Relaxed structures from a DFT study of interstitial C in Si (Fd-3m)

They can include metastable forms, forms that only their symmetry keeps from distorting, and reference structures, such as a clean host or a free molecule. Many lattices were held, and may come from another functional. Learned potentials proposed many of the starting structures, and made any amorphous part.

A supercell with the defect (1 C and 216 Si atoms), relaxed in r2SCAN:
217
Lattice="16.3327 0 0 0 0 16.3327 0 -16.3327 0" pbc="T T T"
Si 0.671 -15.66 0.699
Si 6.138 -15.653 0.695
Si 11.543 -15.659 0.686
Si 3.409 -12.922 0.698
Si 8.869 -12.923 0.685
Si 14.276 -12.928 0.696
Si 0.678 -10.193 0.695
Si 6.14 -10.191 0.69
Si 11.567 -10.206 0.675
Si 3.408 -7.462 0.685
Si 8.847 -7.484 0.681
Si 14.288 -7.485 0.676
Si 0.672 -4.788 0.685
Si 6.125 -4.764 0.675
Si 11.566 -4.765 0.682
Si 3.403 -2.055 0.695
Si 14.273 -2.058 0.689
Si 8.846 -2.043 0.676
Si 4.772 -14.29 2.046
Si 10.207 -14.289 2.043
Si 15.643 -14.291 2.046
Si 2.041 -11.56 2.046
Si 7.506 -11.558 2.037
Si 12.918 -11.563 2.046
Si 4.773 -8.825 2.037
Si 10.209 -8.845 2.041
Si 15.647 -8.834 2.047
Si 2.042 -6.124 2.043
Si 7.486 -6.122 2.041
Si 12.929 -6.126 2.042
Si 4.768 -3.413 2.046
Si 10.205 -3.402 2.041
Si 15.641 -3.422 2.037
Si 2.041 -0.688 2.046
Si 7.496 -0.684 2.047
Si 12.909 -0.69 2.037
Si 3.403 -15.653 3.399
Si 8.862 -15.654 3.399
Si 14.27 -15.66 3.387
Si 0.678 -12.928 3.399
Si 6.144 -12.922 3.386
Si 11.552 -12.928 3.399
Si 3.409 -10.187 3.386
Si 8.855 -10.203 3.413
Si 14.283 -10.2 3.398
Si 0.677 -7.469 3.4
Si 6.128 -7.477 3.413
Si 11.569 -7.486 3.404
Si 3.404 -4.779 3.399
Si 8.845 -4.763 3.404
Si 14.285 -4.772 3.412
Si 0.671 -2.061 3.387
Si 6.13 -2.048 3.398
Si 11.56 -2.046 3.412
Si 7.512 -14.282 4.737
Si 12.903 -14.296 4.738
Si 4.781 -11.551 4.726
Si 15.645 -11.561 4.745
Si 2.048 -8.82 4.738
Si 2.035 -3.428 4.738
Si 4.77 -0.686 4.746
Si 15.635 -0.697 4.727
Si 2.042 -14.29 4.753
Si 10.211 -11.565 4.777
Si 7.49 -8.841 4.769
Si 12.929 -8.845 4.769
Si 4.766 -6.121 4.777
Si 10.207 -6.124 4.764
Si 15.65 -6.126 4.777
Si 7.486 -3.403 4.768
Si 12.925 -3.406 4.77
Si 10.206 -0.681 4.777
Si 0.657 -15.675 6.074
Si 6.161 -15.655 6.072
Si 11.57 -15.652 6.133
Si 3.426 -12.906 6.074
Si 8.846 -12.929 6.132
Si 14.254 -12.928 6.073
Si 0.677 -10.171 6.072
Si 6.125 -10.207 6.123
Si 11.577 -10.206 6.138
Si 3.403 -7.486 6.132
Si 8.85 -7.482 6.131
Si 14.289 -7.493 6.137
Si 0.679 -4.762 6.133
Si 6.125 -4.754 6.138
Si 11.564 -4.767 6.131
Si 3.404 -2.077 6.073
Si 8.839 -2.042 6.137
Si 14.29 -2.042 6.123
Si 4.821 -14.274 7.393
Si 15.599 -14.305 7.394
Si 2.057 -11.512 7.393
Si 2.028 -0.731 7.396
Si 10.208 -14.29 7.492
Si 7.478 -11.567 7.493
Si 12.945 -11.579 7.486
Si 4.764 -8.854 7.492
Si 15.662 -8.86 7.485
Si 10.211 -8.845 7.49
Si 2.042 -6.124 7.492
Si 7.486 -6.121 7.49
Si 12.93 -6.126 7.49
Si 4.753 -3.387 7.485
Si 10.205 -3.402 7.49
Si 15.652 -3.392 7.494
Si 7.473 -0.669 7.484
Si 12.939 -0.68 7.493
Si 3.272 -15.514 8.605
Si 0.818 -13.064 8.604
Si 8.839 -15.65 8.849
Si 14.305 -15.637 8.842
Si 6.112 -12.944 8.842
Si 11.576 -12.932 8.85
Si 3.388 -10.221 8.842
Si 8.847 -10.208 8.849
Si 0.682 -7.493 8.85
Si 6.124 -7.486 8.848
Si 3.4 -4.756 8.85
Si 14.291 -4.763 8.849
Si 0.695 -2.026 8.843
Si 11.569 -2.041 8.848
Si 14.377 -10.294 8.855
Si 11.589 -7.506 8.853
Si 8.826 -4.743 8.853
Si 6.04 -1.956 8.854
C 2.046 -14.288 9.122
Si 7.478 -14.287 10.21
Si 12.938 -14.294 10.21
Si 15.807 -11.723 10.169
Si 4.738 -11.595 10.206
Si 10.212 -11.569 10.206
Si 2.045 -8.854 10.21
Si 7.482 -8.85 10.211
Si 12.978 -8.894 10.195
Si 4.763 -6.12 10.206
Si 10.207 -6.124 10.203
Si 15.653 -6.128 10.206
Si 2.038 -3.394 10.21
Si 7.438 -3.354 10.195
Si 12.932 -3.399 10.211
Si 10.204 -0.679 10.206
Si 15.674 -0.658 10.209
Si 4.612 -0.527 10.168
Si 2.033 -14.297 10.856
Si 11.569 -15.653 11.567
Si 6.087 -15.631 11.562
Si 8.846 -12.929 11.568
Si 14.328 -12.95 11.561
Si 0.702 -10.246 11.562
Si 6.111 -10.221 11.563
Si 11.583 -10.215 11.564
Si 3.403 -7.486 11.568
Si 8.846 -7.485 11.566
Si 14.298 -7.501 11.564
Si 0.679 -4.763 11.567
Si 11.567 -4.765 11.567
Si 6.116 -4.748 11.564
Si 3.382 -2.004 11.56
Si 8.831 -2.034 11.563
Si 14.301 -2.031 11.565
Si 0.566 -15.762 11.818
Si 3.508 -12.826 11.815
Si 10.208 -14.29 12.926
Si 7.488 -11.567 12.929
Si 12.954 -11.578 12.914
Si 15.662 -8.871 12.914
Si 4.765 -8.844 12.929
Si 10.217 -8.846 12.92
Si 2.041 -6.124 12.926
Si 7.485 -6.114 12.92
Si 12.929 -6.135 12.92
Si 4.753 -3.377 12.914
Si 10.197 -3.402 12.92
Si 15.65 -3.405 12.93
Si 7.462 -0.669 12.914
Si 12.926 -0.682 12.93
Si 4.828 -14.304 13.047
Si 15.585 -14.277 13.049
Si 2.029 -11.506 13.047
Si 2.055 -0.744 13.047
Si 8.837 -15.65 14.279
Si 11.577 -12.931 14.28
Si 8.852 -10.203 14.283
Si 14.293 -10.211 14.289
Si 0.681 -7.495 14.279
Si 6.129 -7.48 14.283
Si 11.568 -7.486 14.289
Si 3.4 -4.754 14.279
Si 8.846 -4.763 14.289
Si 14.285 -4.771 14.283
Si 6.121 -2.038 14.289
Si 11.561 -2.047 14.283
Si 3.408 -15.659 14.35
Si 14.239 -15.669 14.353
Si 0.672 -12.923 14.351
Si 6.172 -12.913 14.35
Si 3.419 -10.16 14.35
Si 0.663 -2.09 14.351
Si 10.217 -11.565 15.638
Si 7.492 -8.839 15.644
Si 12.93 -8.847 15.647
Si 4.766 -6.114 15.638
Si 15.649 -6.134 15.638
Si 7.484 -3.401 15.647
Si 12.922 -3.41 15.644
Si 10.197 -0.682 15.639
Si 2.041 -14.291 15.69
Si 7.516 -14.293 15.681
Si 12.898 -14.287 15.683
Si 4.776 -11.555 15.679
Si 15.638 -11.554 15.683
Si 2.039 -8.816 15.681
Si 10.207 -6.124 15.651
Si 2.044 -3.433 15.682
Si 4.777 -0.694 15.683
Si 15.639 -0.693 15.68
